Al3Tl2P3S3 (Pm)

This crystal was modelled from In5P3S3 (Pmm2; itself a constructed crystal) by replacing 40% of the In by Tl in an ordered pattern, then replacing In by Al.

Method
Structure relaxed by HSE06 in our DFT code. Relaxed separately: r2SCAN (our DFT code) and r2SCAN+SOC (our DFT code).

Computing times, on virtual CPUs of a shared AMD EPYC server
Method | k-points | One run
HSE06 (our DFT code) | 6×2×4 | 99 s on 2 CPUs
r2SCAN (our DFT code) | 6×2×4 | 59 s on 1 CPU
r2SCAN+SOC (our DFT code) | 6×2×4 | 1.8 min on 1 CPU
TASK (VASP) | 6×2×4 | not given
DD-RSH-CAM (VASP) | 3×1×2 | not given
One run is the wall time to compute the 11-atom cell from scratch, at fixed geometry with those k-points, plus any analysis of its bands, orbitals and charges, which differs between methods. One run of DD-RSH-CAM (VASP) leaves out the run for its permittivity.

The formation energy's elemental references include orthorhombic P and the S8 molecule.

Structure
data_Al3Tl2P3S3
_symmetry_space_group_name_H-M 'Pm'
_symmetry_Int_Tables_number 6
_cell_length_a 5.638
_cell_length_b 3.931
_cell_length_c 11.798
_cell_angle_alpha 90
_cell_angle_beta 90.54
_cell_angle_gamma 90
loop_
_atom_site_label
_atom_site_fract_x
_atom_site_fract_y
_atom_site_fract_z
P1 0.2354 0.5 0.9897
P2 0.7322 0 0.8418
P3 0.7986 0 0.1735
S1 0.7699 0 0.4835
S2 0.2976 0.5 0.6649
S3 0.2503 0.5 0.3433
Al1 0.9995 0 0.999
Tl1 0.9938 0 0.6623
Al2 0.025 0 0.3453
Al3 0.4915 0.5 0.8319
Tl2 0.5142 0.5 0.1647

Properties
Property | Method and value
Band gap (eV) | HSE06 gives 2.00, r2SCAN gives 1.39, r2SCAN+SOC gives 1.44
Formation energy (eV/atom) | HSE06 gives −0.524, r2SCAN gives −0.559, r2SCAN+SOC gives −0.560
Volume per atom (Å³) | HSE06 gives 23.77, r2SCAN gives 23.76, r2SCAN+SOC gives 23.66

In HSE06 the gap is direct. Local-orbital optB88-vdW in the program CP2K disagrees on the band gap, giving 0.81 eV.

Stability
At 0 K, HSE06 finds no imaginary vibration at the zone centre.